Relaxed structures from a DFT study of one K atom on free-standing monolayer h-BN with a four-atom hole (one N and its three neighbours) whose 6 rim atoms are replaced by O

They can include metastable forms and reference structures, such as a clean host or a free molecule. Learned potentials proposed many of the starting structures, and made any amorphous part.

A slab (B33KN29O6, net moment 1 μB), relaxed in r2SCAN+rVV10:
69
Lattice="14.9964 0 0 -7.4982 12.9873 0 0 0 14" pbc="T T F"
N -0.001 4.372 6.444
B -1.256 5.072 6.446
B 1.254 5.072 6.448
N -1.253 6.503 6.419
N 1.251 6.503 6.421
B -2.503 7.214 6.431
B -0.001 7.22 6.409
B 2.5 7.214 6.435
N -2.494 8.651 6.416
N -0.001 8.658 6.398
N 2.491 8.651 6.422
B -3.734 9.364 6.443
B -1.247 9.377 6.406
B 1.244 9.377 6.41
N -3.714 10.801 6.44
N -1.242 10.82 6.416
N 1.239 10.82 6.42
N 3.711 10.801 6.447
B -2.479 11.538 6.443
B -0.001 11.547 6.431
B 2.477 11.538 6.448
N 7.497 0.003 6.461
B 3.721 0.672 6.527
B 6.244 0.722 6.483
B 8.75 0.722 6.485
B 11.273 0.672 6.53
N 3.681 2.126 6.532
N 11.313 2.126 6.533
N 6.232 2.162 6.509
N 8.762 2.162 6.51
B 2.442 2.887 6.529
B 4.962 2.866 6.519
B 7.497 2.884 6.515
B 10.031 2.866 6.519
B 12.552 2.887 6.529
B -0.001 2.956 6.516
N -2.492 4.328 6.481
N 2.49 4.328 6.482
N 4.988 4.317 6.512
N 7.497 4.329 6.52
N 10.006 4.317 6.51
B 3.746 5.047 6.487
B 11.248 5.047 6.485
B 6.246 5.051 6.516
B 8.748 5.051 6.515
N 3.75 6.492 6.466
N 6.253 6.508 6.513
N 8.741 6.508 6.51
N 11.243 6.492 6.461
B 5 7.218 6.489
B 9.994 7.218 6.484
B 7.497 7.256 6.52
N -4.997 8.666 6.479
N 4.994 8.666 6.485
N 7.497 8.735 6.534
B 3.732 9.364 6.45
B 6.218 9.427 6.532
B 8.776 9.427 6.528
B -4.939 11.509 6.513
B 4.937 11.509 6.519
N -2.506 12.98 6.478
N 2.504 12.98 6.482
O -1.194 2.261 6.564
O 1.192 2.261 6.563
O -6.138 10.823 6.563
O 6.135 10.823 6.567
O -4.945 12.89 6.561
O 4.942 12.89 6.566
K 0 0 7.602
